Relaxed structures: Fm-3m Ag(111) on R-3m SnSb2Te4(0001)

9 cells of Ag(111) on 4 of SnSb2Te4(0001), with [01-1] along [1-210]; the film is strained by +0.1% and +0.1% in the plane and +0.1% along its normal. The learned potential PET-MAD placed the film on the substrate, for up to three pairs of terminations. DFT then relaxed up to 6 Å on each side of the interface, with the rest of the substrate held and the rest of the film rigid, and the same atoms of each slab alone.

The interface (Ag45Sb16Sn8Te32), relaxed in r2SCAN+rVV10:
101
Lattice="8.6659 0 0 -4.3329 7.5049 0 0 0 50.4" pbc="T T F"
Te 2.168 1.255 6.616
Te 6.501 1.255 6.616
Te 0.002 5.007 6.616
Te 4.335 5.007 6.616
Sb 0.004 0.007 8.281
Sb 4.337 0.007 8.281
Sb -2.162 3.759 8.281
Sb 2.171 3.759 8.281
Te -0.002 2.504 10.265
Te 4.331 2.504 10.265
Te -2.168 6.256 10.265
Te 2.165 6.256 10.265
Sn 2.167 1.251 12.138
Sn 6.499 1.251 12.138
Sn 0 5.003 12.138
Sn 4.333 5.003 12.138
Te 0 0 14.019
Te 4.333 0 14.019
Te -2.167 3.752 14.019
Te 2.166 3.752 14.019
Sb 0 2.502 15.994
Sb 4.333 2.502 15.994
Sb -2.167 6.254 15.994
Sb 2.167 6.254 15.994
Te 2.167 1.251 17.651
Te 6.499 1.251 17.651
Te 0 5.003 17.651
Te 4.333 5.003 17.651
Te 0 0 20.728
Te 4.333 0 20.728
Te -2.167 3.752 20.728
Te 2.166 3.752 20.728
Sb 0 2.502 22.385
Sb 4.333 2.502 22.385
Sb -2.167 6.254 22.385
Sb 2.167 6.254 22.385
Te 2.167 1.251 24.36
Te 6.499 1.251 24.36
Te 0 5.003 24.36
Te 4.333 5.003 24.36
Sn 0 0 26.241
Sn 4.333 0 26.241
Sn -2.167 3.752 26.241
Sn 2.166 3.752 26.241
Te 0 2.498 28.108
Te 2.165 6.252 28.146
Te 4.333 2.501 28.151
Te -2.168 6.25 28.153
Sb 6.477 1.269 30.046
Sb 2.132 1.265 30.067
Sb -0.033 5.004 30.059
Sb 4.307 5.017 30.179
Te 0.011 7.494 31.707
Te 2.184 3.739 31.891
Te 6.503 3.736 31.883
Te -4.323 7.495 31.888
Ag -0.044 2.43 34.414
Ag 2.853 2.417 34.427
Ag 5.723 2.422 34.421
Ag -1.484 4.949 34.437
Ag 4.282 4.935 34.413
Ag 1.389 4.95 34.433
Ag -2.914 7.43 34.434
Ag 2.827 7.432 34.424
Ag -0.045 7.436 34.474
Ag -0.037 0.761 36.773
Ag 2.843 0.764 36.772
Ag 5.748 0.764 36.77
Ag -1.477 3.255 36.774
Ag 1.403 3.256 36.771
Ag 4.295 3.262 36.764
Ag -2.931 5.76 36.767
Ag -0.038 5.754 36.773
Ag 2.852 5.761 36.765
Ag 1.437 1.574 39.101
Ag 4.326 1.574 39.101
Ag 7.214 1.574 39.101
Ag -0.007 4.075 39.101
Ag 2.881 4.075 39.101
Ag 5.77 4.075 39.101
Ag -1.452 6.577 39.101
Ag 1.437 6.577 39.101
Ag 4.326 6.577 39.101
Ag -0.004 2.407 41.452
Ag 2.885 2.407 41.452
Ag 5.774 2.407 41.452
Ag -1.448 4.908 41.452
Ag 1.441 4.908 41.452
Ag 4.33 4.908 41.452
Ag -2.892 7.41 41.452
Ag -0.003 7.41 41.452
Ag 2.885 7.41 41.452
Ag -0.006 0.741 43.812
Ag 2.883 0.741 43.812
Ag 5.771 0.741 43.812
Ag -1.45 3.242 43.812
Ag 1.439 3.242 43.812
Ag 4.327 3.242 43.812
Ag -2.894 5.744 43.812
Ag -0.006 5.744 43.812
Ag 2.883 5.744 43.812

The strained slab of Fm-3m Ag(111) alone (Ag45), relaxed in r2SCAN+rVV10:
45
Lattice="8.6659 0 0 -4.3329 7.5049 0 0 0 23.04" pbc="T T F"
Ag -0.044 2.417 6.812
Ag 2.843 2.417 6.813
Ag 5.733 2.418 6.811
Ag -1.491 4.92 6.813
Ag 1.396 4.92 6.812
Ag 4.287 4.917 6.814
Ag -2.932 7.421 6.811
Ag -0.042 7.422 6.809
Ag 2.845 7.418 6.812
Ag 2.846 0.747 9.172
Ag -0.045 0.75 9.173
Ag 5.734 0.751 9.175
Ag -1.486 3.253 9.174
Ag 1.402 3.252 9.175
Ag 4.29 3.252 9.175
Ag -2.933 5.754 9.173
Ag -0.044 5.755 9.174
Ag 2.844 5.754 9.175
Ag 1.4 1.588 11.52
Ag 4.289 1.588 11.52
Ag 7.178 1.588 11.52
Ag -0.044 4.089 11.52
Ag 2.845 4.089 11.52
Ag 5.733 4.089 11.52
Ag -1.488 6.591 11.52
Ag 1.4 6.591 11.52
Ag 4.289 6.591 11.52
Ag -0.04 2.421 13.871
Ag 2.848 2.421 13.871
Ag 5.737 2.421 13.871
Ag -1.484 4.922 13.871
Ag 1.404 4.922 13.871
Ag 4.293 4.922 13.871
Ag -2.929 7.424 13.871
Ag -0.04 7.424 13.871
Ag 2.848 7.424 13.871
Ag -0.042 0.754 16.231
Ag 2.846 0.754 16.231
Ag 5.735 0.754 16.231
Ag -1.487 3.256 16.231
Ag 1.402 3.256 16.231
Ag 4.29 3.256 16.231
Ag -2.931 5.758 16.231
Ag -0.043 5.758 16.231
Ag 2.846 5.758 16.231
